Relaxed point defects in CuAl3O6 (R3)

Each is one defect in a periodic cell, named by the atoms that it adds and removes. Nearby atoms may have rearranged, and its site needn't be the most stable one. Unless it was free, the lattice is the bulk crystal's, which may come from another functional.

One O vacancy (Al42Cu14O83), relaxed in r2SCAN:
139
Lattice="-2.4019 -6.9336 8.7415 -7.2056 -1.3867 -8.7415 0 0 -26.2244" pbc="T T T"
Al -7.204 -1.397 -32.33
O -5.547 -1.268 -31.485
O -6.195 -2.883 -29.344
O -4.153 -1.49 -29.31
Al -4.847 -2.761 -28.032
O -8.146 -5.613 -27.103
O -5.483 -4.246 -27.092
O -5.837 -1.39 -27.092
Cu -7.211 -4.175 -26.24
Al -2.41 -1.384 -25.8
Al -7.157 -1.519 -25.691
O -8.874 -7.014 -24.884
O -6.433 -5.472 -24.88
O -6.432 -2.912 -24.857
O -4.052 -1.283 -24.884
Al -7.202 -6.954 -24.061
Al -4.775 -2.783 -24.035
Al -7.191 -4.176 -23.584
O -7.929 -5.663 -22.757
O -5.533 -1.489 -22.766
O -5.537 -4.048 -22.734
O -3.33 -2.777 -22.741
O -0.731 -1.491 -22.745
Al -4.801 -5.554 -21.914
Al -2.391 -1.378 -21.906
Al -7.21 -6.938 -21.408
Al -4.789 -2.77 -21.405
O -8.845 -6.704 -20.567
O -6.232 -5.611 -20.584
O -4.136 -4.271 -20.576
O -6.415 -2.579 -20.586
O -1.615 -2.571 -20.559
O -3.829 -1.443 -20.587
Cu -2.395 -4.153 -19.712
Cu -7.16 -4.133 -19.721
Al -4.794 -5.553 -19.273
Al -2.4 -1.363 -19.267
O -5.485 -7.021 -18.352
O -8.014 -5.386 -18.367
O -3.182 -5.393 -18.354
O -5.743 -4.225 -18.353
O -3.068 -2.856 -18.354
O -5.586 -1.219 -18.354
O -0.797 -1.138 -18.329
Cu -7.221 -6.93 -17.493
Cu -4.8 -2.759 -17.487
Al -7.205 -4.155 -17.053
Al -2.403 -4.165 -17.061
O -8.763 -6.959 -16.208
O -1.492 -2.799 -16.151
O -4.068 -1.461 -16.151
O -3.905 -6.954 -16.142
O -6.48 -5.619 -16.137
O -4.035 -4.062 -16.146
O -6.303 -2.791 -16.143
Al -4.804 -5.544 -15.321
Al -2.394 -1.385 -15.34
Al -4.805 -2.766 -14.855
Al -7.191 -6.929 -14.848
O -5.536 -6.813 -14.01
O -8.139 -5.559 -14.027
O -3.33 -5.55 -14.013
O -5.523 -4.263 -14.001
O -3.14 -2.658 -14.025
O -5.733 -1.389 -14.013
O -0.918 -1.38 -14.04
Al -7.207 -4.161 -13.179
Al -2.394 -4.158 -13.235
Al -4.802 -5.536 -12.67
Al -2.402 -1.342 -12.709
O -8.941 -7.043 -11.856
O -6.433 -5.363 -11.852
O -1.687 -2.819 -11.918
O -4.022 -1.21 -11.855
O -4.145 -7.008 -11.823
O -3.808 -4.225 -11.812
O -6.545 -2.883 -11.842
Cu -7.201 -6.926 -10.968
Cu -2.434 -6.874 -10.967
Cu -4.809 -2.773 -10.975
Al -2.302 -3.968 -10.681
Al -7.201 -4.161 -10.533
O -5.742 -6.983 -9.619
O -7.885 -5.63 -9.613
O -5.569 -4.028 -9.632
O -3.317 -2.866 -9.638
O -5.467 -1.487 -9.613
O -0.667 -1.472 -9.621
Cu -4.775 -5.568 -8.789
Cu -7.202 -1.394 -8.741
Cu -2.399 -1.39 -8.738
Al -7.195 -6.897 -8.298
Al -4.811 -2.802 -8.326
O -4.051 -4.261 -7.459
O -8.849 -6.834 -7.396
O -4.016 -6.837 -7.444
O -6.44 -2.683 -7.403
O -1.631 -2.679 -7.402
O -3.903 -1.429 -7.407
O -6.364 -5.58 -7.329
Al -7.216 -4.176 -6.563
Al -2.422 -4.166 -6.585
Al -4.833 -5.54 -6.156
Al -2.402 -1.396 -6.101
O -5.525 -7.049 -5.282
O -3.151 -5.431 -5.296
O -5.729 -4.169 -5.287
O -3.137 -2.887 -5.271
O -0.738 -1.273 -5.27
O -7.973 -5.42 -5.227
Al -7.207 -6.925 -4.441
Al -2.401 -6.918 -4.45
Al -4.817 -2.796 -4.424
Al -9.606 -8.319 -3.928
Al -7.19 -4.153 -3.914
Al -2.4 -4.159 -3.938
O -8.638 -7.003 -3.094
O -3.827 -6.984 -3.113
O -6.538 -5.668 -3.103
O -4.001 -3.989 -3.095
O -1.432 -2.837 -3.107
Cu -4.797 -5.537 -2.234
Cu -2.41 -1.392 -2.225
Al -7.196 -6.941 -1.8
Al -2.397 -6.914 -1.797
O -5.583 -6.783 -0.876
O -3.345 -5.605 -0.871
O -3.22 -2.607 -0.866
O -0.947 -1.456 -0.87
Cu -2.409 -4.152 0.002
Al -4.803 -5.549 0.423
O -4.075 -7.016 1.341
O -3.903 -4.188 1.351
O -1.687 -2.844 1.35
Al -2.404 -6.932 2.166
Al -2.397 -4.166 2.644
O -5.735 -6.948 3.476
O -3.134 -5.662 3.479
O -4.03 -6.76 5.643
